Relaxed point defects in ZnO (P63mc)

Each is one defect in a periodic cell, named by the atoms that it adds and removes. Nearby atoms may have rearranged, and its site needn't be the most stable one. Unless it was free, the lattice is the bulk crystal's, which may come from another functional.

Ge in place of one O atom (GeO35Zn36, charge -2), loosely relaxed in r2SCAN:
72
Lattice="9.7045 0 0 4.8523 8.4044 0 0 0 10.4244" pbc="T T T"
Zn 6.528 1.849 0.021
Zn 3.175 1.855 0.016
Zn 8.141 4.658 0.002
Zn 9.702 7.477 0.014
Zn 6.464 7.573 0.031
Zn 12.944 7.556 0.022
Zn 4.874 4.688 0.055
Ge 9.689 1.817 1.918
O 3.345 1.873 1.974
O 6.357 1.852 1.978
O 4.888 4.684 2.015
O 8.088 4.722 1.968
O 11.395 4.747 1.955
O 6.524 7.437 1.994
O 12.868 7.359 1.975
O 9.69 7.451 1.991
Zn 4.843 0.885 2.638
Zn 3.246 3.729 2.561
Zn 6.518 3.707 2.562
Zn 8.084 6.528 2.629
Zn 11.278 6.534 2.64
Zn 4.857 6.587 2.569
Zn 7.887 0.801 2.732
Zn 9.765 3.92 2.688
Zn 1.817 0.881 2.785
O 4.855 0.909 4.607
O 3.27 3.746 4.558
O 6.465 3.737 4.558
O 4.862 6.524 4.568
O 8.112 6.541 4.6
O 11.303 6.533 4.607
O 9.721 3.82 4.691
O 1.742 0.876 4.78
O 7.98 0.857 4.751
Zn 9.702 1.837 4.95
Zn 6.428 1.905 5.238
Zn 4.873 4.675 5.217
Zn 8.053 4.678 5.205
Zn 11.388 4.671 5.222
Zn 12.953 7.39 5.247
Zn 3.306 1.923 5.262
Zn 6.473 7.399 5.253
Zn 9.707 7.467 5.274
O 9.692 1.87 7.033
O 3.284 1.91 7.215
O 6.411 1.901 7.196
O 4.856 4.676 7.196
O 8.033 4.697 7.167
O 11.382 4.69 7.18
O 6.456 7.416 7.21
O 12.944 7.405 7.204
O 9.698 7.472 7.239
Zn 1.618 0.936 7.626
Zn 8.066 0.922 7.625
Zn 9.703 3.751 7.605
Zn 4.849 0.934 7.893
Zn 6.464 3.742 7.863
Zn 3.251 3.751 7.882
Zn 4.848 6.524 7.895
Zn 8.076 6.53 7.878
Zn 11.316 6.531 7.867
O 1.667 0.931 9.58
O 8.017 0.91 9.573
O 9.709 3.856 9.553
O 4.848 0.947 9.843
O 6.481 3.741 9.825
O 3.249 3.752 9.842
O 8.069 6.558 9.831
O 11.326 6.556 9.82
O 4.856 6.559 9.852
Zn 9.686 1.928 10.084
Zn 11.283 4.657 10.42

Ge in place of one O atom (GeO35Zn36, atomic moments summing to 1.4 μB), loosely relaxed in r2SCAN:
72
Lattice="9.7045 0 0 4.8523 8.4044 0 0 0 10.4244" pbc="T T T"
Zn 11.293 4.648 0
Zn 4.859 4.683 0.024
Zn 9.71 7.475 -0.001
Zn 12.949 7.52 -0.001
Ge 9.706 1.835 1.837
O 3.288 1.874 1.967
O 6.416 1.876 1.965
O 4.841 4.676 1.993
O 8.077 4.699 1.97
O 11.301 4.689 1.985
O 6.512 7.412 1.968
O 12.893 7.445 1.987
O 9.706 7.478 1.983
Zn 4.855 0.922 2.613
Zn 3.214 3.745 2.586
Zn 6.472 3.747 2.585
Zn 8.119 6.519 2.616
Zn 11.295 6.52 2.616
Zn 4.846 6.553 2.578
Zn 1.904 0.766 2.755
Zn 7.815 0.81 2.796
Zn 9.674 3.915 2.811
O 4.857 0.933 4.579
O 3.242 3.762 4.562
O 6.466 3.758 4.566
O 4.849 6.539 4.557
O 8.109 6.558 4.583
O 11.318 6.558 4.583
O 1.677 0.914 4.679
O 8.023 0.909 4.727
O 9.711 3.837 4.766
Zn 9.705 1.891 5.112
Zn 3.287 1.925 5.223
Zn 4.855 4.682 5.219
Zn 6.465 7.421 5.222
Zn 6.419 1.927 5.254
Zn 8.03 4.713 5.265
Zn 11.387 4.717 5.267
Zn 12.95 7.42 5.256
Zn 9.717 7.484 5.256
O 9.706 1.865 7.137
O 3.283 1.904 7.17
O 6.428 1.902 7.2
O 4.85 4.674 7.19
O 8.046 4.689 7.216
O 11.364 4.694 7.22
O 6.466 7.416 7.169
O 12.94 7.422 7.205
O 9.708 7.473 7.221
Zn 1.659 0.911 7.623
Zn 8.051 0.917 7.665
Zn 9.705 3.768 7.686
Zn 4.849 0.933 7.854
Zn 3.247 3.741 7.858
Zn 6.453 3.747 7.861
Zn 4.854 6.528 7.857
Zn 8.087 6.543 7.856
Zn 11.318 6.542 7.878
O 1.745 0.877 9.576
O 8.028 0.906 9.625
O 9.714 3.766 9.655
O 4.868 0.938 9.817
O 3.239 3.741 9.828
O 6.476 3.747 9.827
O 8.1 6.529 9.816
O 11.333 6.535 9.84
O 4.86 6.553 9.826
Zn 9.759 1.812 9.966
Zn 3.225 1.858 10.404
Zn 6.508 1.866 10.405
Zn 8.133 4.649 10.417
Zn 6.489 7.511 10.41

Ge in place of one O atom (GeO35Zn36, charge +2), loosely relaxed in r2SCAN:
72
Lattice="9.7045 0 0 4.8523 8.4044 0 0 0 10.4244" pbc="T T T"
O 9.698 3.553 0.027
Zn 9.743 7.466 0.005
Zn 8.024 4.698 0.112
Ge 10.105 3.01 1.825
O 11.314 4.473 1.93
O 4.691 4.736 1.902
O 6.409 7.598 1.95
O 3.408 1.827 1.95
O 6.515 1.868 1.964
O 7.698 4.913 2.03
O 9.743 7.411 1.975
O 12.891 7.432 1.965
Zn 1.629 1.053 2.426
Zn 6.208 3.732 2.476
Zn 4.926 0.85 2.608
Zn 3.269 3.651 2.626
Zn 11.285 6.374 2.566
Zn 4.866 6.565 2.564
Zn 8.03 6.705 2.614
Zn 7.888 0.776 2.71
Zn 8.604 3.757 3.378
O 1.619 1.007 4.473
O 6.628 3.753 4.503
O 4.897 6.517 4.534
O 11.354 6.489 4.53
O 4.952 0.924 4.566
O 8.15 0.917 4.61
O 3.28 3.73 4.58
O 8.112 6.621 4.59
Zn 3.301 1.83 5.121
O 9.584 3.808 5.119
Zn 6.461 7.552 5.12
Zn 6.512 1.904 5.22
Zn 4.911 4.664 5.178
Zn 11.384 4.662 5.217
Zn 12.973 7.397 5.186
Zn 9.779 7.467 5.21
Zn 9.76 1.824 5.285
Zn 7.892 4.957 5.518
O 3.315 1.839 7.085
O 4.909 4.639 7.141
O 6.509 7.416 7.094
O 12.964 7.412 7.145
O 6.498 1.879 7.17
O 11.387 4.646 7.237
O 9.745 7.438 7.178
O 9.743 1.807 7.368
Zn 9.702 3.747 7.363
O 8.048 4.703 7.42
Zn 1.774 0.851 7.691
Zn 8.026 0.843 7.751
Zn 4.895 0.905 7.789
Zn 3.306 3.676 7.757
Zn 4.895 6.51 7.765
Zn 11.351 6.519 7.823
Zn 6.441 3.69 7.916
Zn 8.118 6.614 7.909
O 1.769 0.851 9.665
O 3.261 3.672 9.73
O 4.878 6.534 9.74
O 4.918 0.898 9.755
O 8.087 0.868 9.75
Zn 9.788 1.711 9.786
O 8.132 6.518 9.85
O 11.341 6.5 9.797
O 6.47 3.705 9.864
Zn 11.419 4.661 10.307
Zn 3.313 1.826 10.408
Zn 6.51 1.829 10.407
Zn 4.835 4.674 10.363
Zn 6.49 7.436 10.417
Zn 12.972 7.424 10.413

Ge in place of one O atom (GeO35Zn36, charge +4), loosely relaxed in r2SCAN:
72
Lattice="9.7045 0 0 4.8523 8.4044 0 0 0 10.4244" pbc="T T T"
Ge 1.203 1.173 1.756
O 6.522 1.905 1.91
O 8.075 4.599 1.911
O 11.301 4.641 1.955
O 4.817 4.686 1.969
O 9.684 7.479 1.964
O 12.952 7.497 1.954
O 2.989 1.74 2.099
O 6.454 7.755 2.099
Zn 4.96 0.951 2.452
Zn 8.125 6.428 2.451
Zn 7.977 0.868 2.642
Zn 3.216 3.736 2.603
Zn 6.417 3.759 2.584
Zn 4.841 6.546 2.6
Zn 11.333 6.529 2.559
Zn 9.703 3.878 2.659
Zn 2.786 0.256 3.675
O 4.666 0.932 4.462
O 6.417 3.765 4.535
O 11.276 6.566 4.52
O 7.991 6.701 4.462
O 8.046 0.972 4.563
O 3.195 3.779 4.554
O 9.65 3.755 4.576
O 4.799 6.551 4.551
O 1.635 0.924 5.083
Zn 6.386 1.904 5.133
Zn 8.012 4.731 5.134
Zn 9.629 1.912 5.233
Zn 4.811 4.695 5.201
Zn 11.301 4.721 5.193
Zn 9.723 7.464 5.245
Zn 12.891 7.472 5.187
Zn 3.331 2.104 5.446
Zn 6.311 7.275 5.451
O 6.367 1.902 7.086
O 8.003 4.742 7.087
O 11.31 4.7 7.145
O 12.903 7.459 7.14
O 4.795 4.702 7.162
O 9.67 7.49 7.184
Zn 1.592 0.95 7.348
O 9.62 1.916 7.332
O 3.234 1.927 7.377
O 6.419 7.442 7.382
Zn 7.915 0.901 7.678
Zn 6.411 3.767 7.748
Zn 9.641 3.897 7.677
Zn 11.294 6.548 7.81
Zn 4.856 0.923 7.855
Zn 3.196 3.839 7.883
Zn 4.74 6.517 7.882
Zn 8.098 6.536 7.858
Zn 9.622 1.916 9.605
O 8.025 0.904 9.686
O 6.439 3.757 9.724
O 9.697 3.804 9.688
O 4.856 0.932 9.841
O 8.095 6.542 9.844
O 11.318 6.536 9.776
O 3.209 3.757 9.852
O 4.823 6.553 9.851
O 1.5 1.007 10.342
Zn 3.297 1.913 10.292
Zn 6.495 1.916 10.339
Zn 8.063 4.63 10.341
Zn 6.465 7.404 10.288
Zn 4.85 4.673 10.42
Zn 11.286 4.69 10.404
Zn 9.734 7.461 10.401
Zn 12.901 7.488 10.404

Ge in place of one O atom (GeO35Zn36, charge -1, atomic moments summing to 0.7 μB), loosely relaxed in r2SCAN:
72
Lattice="9.7045 0 0 4.8523 8.4044 0 0 0 10.4244" pbc="T T T"
Zn 3.187 1.855 0.006
Zn 4.871 4.685 0.046
Zn 9.712 7.482 0.009
Ge 9.698 1.877 1.886
O 3.26 1.845 1.99
O 6.425 1.848 1.98
O 4.845 4.655 2.009
O 11.339 4.722 1.976
O 8.04 4.766 1.955
O 6.523 7.384 1.954
O 12.905 7.422 1.972
O 9.726 7.484 1.989
Zn 4.838 0.929 2.621
Zn 3.211 3.719 2.581
Zn 6.498 3.73 2.566
Zn 4.864 6.55 2.567
Zn 11.311 6.537 2.625
Zn 8.12 6.564 2.625
Zn 9.664 3.964 2.726
Zn 1.765 0.768 2.775
Zn 7.86 0.782 2.802
O 4.88 0.933 4.59
O 3.269 3.745 4.564
O 6.475 3.747 4.554
O 4.872 6.529 4.56
O 8.132 6.56 4.594
O 11.335 6.559 4.592
O 1.735 0.889 4.75
O 8.026 0.894 4.747
O 9.733 3.848 4.711
Zn 9.737 1.884 5.023
Zn 4.873 4.677 5.217
Zn 8.052 4.7 5.217
Zn 11.407 4.703 5.232
Zn 6.485 7.406 5.249
Zn 3.315 1.916 5.258
Zn 6.441 1.923 5.258
Zn 12.977 7.409 5.26
Zn 9.734 7.489 5.262
O 9.712 1.883 7.07
O 3.296 1.908 7.21
O 6.43 1.903 7.207
O 4.858 4.674 7.192
O 8.038 4.701 7.172
O 11.39 4.702 7.187
O 6.468 7.422 7.199
O 12.953 7.423 7.208
O 9.718 7.483 7.228
Zn 1.64 0.932 7.631
Zn 8.082 0.933 7.639
Zn 9.71 3.774 7.62
Zn 4.859 0.937 7.892
Zn 3.254 3.748 7.879
Zn 6.467 3.75 7.862
Zn 4.861 6.524 7.872
Zn 8.095 6.541 7.853
Zn 11.327 6.539 7.872
O 1.683 0.924 9.584
O 8.033 0.916 9.594
O 9.713 3.862 9.568
O 3.242 3.749 9.846
O 6.484 3.749 9.826
O 4.859 6.549 9.833
O 8.092 6.565 9.808
O 11.338 6.558 9.831
O 4.859 0.957 9.851
Zn 9.711 1.926 10.037
Zn 6.531 1.864 10.421
Zn 8.139 4.674 10.417
Zn 11.286 4.665 10.421
Zn 6.473 7.549 10.416
Zn 12.958 7.543 10.418

Ge in place of one O atom (GeO35Zn36, charge +3, atomic moments summing to 0.7 μB), loosely relaxed in r2SCAN:
72
Lattice="9.7045 0 0 4.8523 8.4044 0 0 0 10.4244" pbc="T T T"
O 9.732 3.545 0.01
Zn 8.042 4.69 0.052
Ge 10.152 3.071 1.769
O 3.337 1.862 1.947
O 11.31 4.499 1.913
O 4.734 4.748 1.895
O 6.501 1.867 1.97
O 7.859 4.785 2.029
O 9.719 7.425 1.967
O 12.884 7.418 1.955
O 6.425 7.57 1.964
Zn 1.689 0.988 2.546
Zn 6.231 3.732 2.465
Zn 4.881 0.868 2.581
Zn 3.292 3.697 2.626
Zn 11.264 6.409 2.565
Zn 4.853 6.575 2.578
Zn 8.044 6.639 2.606
Zn 7.834 0.736 2.716
Zn 8.601 3.738 3.473
O 4.93 0.933 4.541
O 1.628 0.995 4.522
O 6.649 3.756 4.494
O 4.897 6.527 4.541
O 11.343 6.501 4.523
O 8.146 0.934 4.596
O 3.292 3.741 4.569
O 8.106 6.588 4.582
Zn 3.309 1.857 5.149
O 9.615 3.757 5.095
Zn 6.491 1.9 5.212
Zn 4.918 4.674 5.18
Zn 11.401 4.677 5.203
Zn 12.967 7.401 5.181
Zn 6.47 7.529 5.155
Zn 9.76 7.479 5.2
Zn 9.759 1.767 5.341
Zn 7.886 4.959 5.559
O 3.306 1.851 7.105
O 4.926 4.646 7.137
O 6.518 7.412 7.121
O 12.963 7.407 7.134
O 6.487 1.879 7.158
O 11.394 4.653 7.213
O 9.725 7.446 7.165
O 9.739 1.791 7.403
Zn 9.733 3.733 7.36
O 8.076 4.681 7.438
Zn 1.795 0.837 7.73
Zn 7.989 0.821 7.75
Zn 4.888 0.907 7.791
Zn 3.317 3.697 7.751
Zn 4.891 6.513 7.77
Zn 11.334 6.529 7.789
Zn 6.441 3.682 7.916
Zn 8.126 6.604 7.92
O 1.731 0.879 9.715
O 8.051 0.875 9.749
Zn 9.739 1.726 9.683
O 3.268 3.687 9.725
O 4.87 6.546 9.744
O 4.893 0.907 9.758
O 11.325 6.524 9.767
O 6.478 3.709 9.867
O 8.117 6.52 9.865
Zn 4.842 4.686 10.348
Zn 11.436 4.694 10.253
Zn 3.302 1.845 10.394
Zn 6.482 1.832 10.408
Zn 12.958 7.432 10.401
Zn 6.475 7.451 10.419
Zn 9.733 7.476 10.422

Ge in place of one O atom (GeO69Zn70, charge +1, atomic moments summing to 2.1 μB), relaxed in r2SCAN:
140
Lattice="9.7045 5.6029 -5.2122 3.2348 11.2058 5.2122 11.322 -2.8015 5.2122" pbc="T T T"
Ge 9.701 7.46 -3.351
O 8.027 4.595 -3.256
O 11.368 4.601 -3.249
Zn 6.411 3.66 -2.605
Zn 9.7 3.745 -2.626
Zn 7.75 6.342 -2.465
Zn 11.65 6.346 -2.46
O 1.672 0.906 -0.754
O 6.458 3.735 -0.634
O 12.935 3.739 -0.646
O 16.164 3.73 -0.644
O 9.697 3.757 -0.649
O 8.039 6.509 -0.562
O 11.362 6.512 -0.556
O 14.568 6.538 -0.631
O 12.932 9.333 -0.63
O 9.706 9.38 -0.559
O 11.331 12.146 -0.631
Zn 3.231 1.859 -0.009
Zn 6.469 1.868 0
Zn 9.691 1.882 -0.048
Zn 12.962 1.867 -0.041
Zn 8.079 4.624 0.049
Zn 11.318 4.624 0.044
Zn 4.842 4.663 0.006
Zn 14.555 4.667 -0.013
Zn 17.784 4.658 -0.028
Zn 6.426 7.486 0.049
Zn 9.698 7.463 -0.043
Zn 12.979 7.489 0.042
Zn 16.193 7.466 -0.004
Zn 8.049 10.283 0.042
Zn 11.358 10.294 0.043
Zn 14.552 10.269 0.005
Zn 12.945 13.092 -0.004
O 9.688 1.898 1.927
O 12.976 1.89 1.934
O 9.696 7.464 1.939
O 4.855 -0.939 1.971
O 3.323 1.857 1.973
O 6.51 1.883 1.972
O 16.165 1.863 1.972
O 1.655 4.748 1.972
O 4.839 4.662 1.978
O 8.073 4.665 2.004
O 11.306 4.661 2.001
O 14.514 4.682 1.957
O 17.697 4.654 1.957
O 6.458 7.461 2.004
O 12.935 7.475 2.004
O 16.18 7.468 1.975
O 19.376 7.535 1.961
O 8.073 10.261 2
O 11.323 10.267 2.004
O 14.538 10.262 1.984
O 17.757 10.281 1.963
O 9.694 13.032 1.957
O 16.169 13.032 1.964
O 12.94 13.081 1.975
Zn 11.328 1.011 2.463
Zn 4.947 0.918 2.607
Zn 8.112 0.936 2.593
Zn 14.552 0.929 2.609
Zn 3.228 3.728 2.607
Zn 6.451 3.739 2.619
Zn 9.688 3.74 2.622
Zn 12.927 3.739 2.615
Zn 16.078 3.722 2.607
Zn 4.846 6.519 2.619
Zn 8.089 6.538 2.599
Zn 11.304 6.541 2.593
Zn 14.561 6.539 2.594
Zn 17.795 6.528 2.586
Zn 6.465 9.323 2.622
Zn 9.699 9.319 2.592
Zn 12.934 9.335 2.637
Zn 16.157 9.335 2.603
Zn 19.374 9.406 2.595
Zn 8.084 12.125 2.614
Zn 11.325 12.142 2.594
Zn 14.545 12.127 2.603
Zn 17.8 12.138 2.58
Zn 16.223 14.868 2.597
Zn 21.029 6.907 2.748
O 9.644 -1.902 4.456
O 11.326 1.002 4.454
Zn 11.317 -0.93 4.632
O 8.104 0.925 4.573
O 14.544 0.925 4.585
O 6.458 3.729 4.591
O 9.696 3.736 4.591
O 12.941 3.738 4.587
O 16.167 3.725 4.578
O 4.842 6.53 4.591
O 8.084 6.535 4.575
O 11.31 6.529 4.568
O 14.562 6.524 4.564
O 17.805 6.519 4.563
O 6.466 9.33 4.591
O 9.691 9.33 4.568
O 12.939 9.339 4.617
O 16.174 9.34 4.59
O 19.413 9.327 4.565
O 3.235 9.357 4.574
O 8.09 12.139 4.587
O 14.558 12.139 4.591
O 17.807 12.144 4.554
O 21.019 12.131 4.567
O 11.313 12.151 4.563
Zn 9.716 1.867 5.191
Zn 12.932 1.869 5.203
Zn 8.075 4.67 5.199
Zn 11.317 4.668 5.203
Zn 14.557 4.669 5.213
Zn 12.937 7.444 5.172
Zn 6.465 7.459 5.199
Zn 9.699 7.467 5.198
Zn 16.179 7.453 5.165
Zn 4.857 10.282 5.193
Zn 8.083 10.267 5.203
Zn 11.296 10.285 5.171
Zn 14.56 10.274 5.219
Zn 17.806 10.285 5.171
Zn 21.025 10.269 5.199
Zn 19.413 13.074 5.203
Zn 22.631 13.073 5.183
O 12.939 7.435 7.148
O 16.19 7.442 7.141
O 11.29 10.291 7.147
O 17.829 10.291 7.146
O 11.319 4.67 7.183
O 14.59 4.696 7.184
O 9.707 7.471 7.173
O 14.561 10.275 7.231
Zn 12.877 9.304 7.678
Zn 16.243 9.305 7.68
Zn 12.974 3.82 7.819
Zn 11.315 6.537 7.803
Zn 14.57 6.557 7.806
Zn 9.703 9.328 7.805
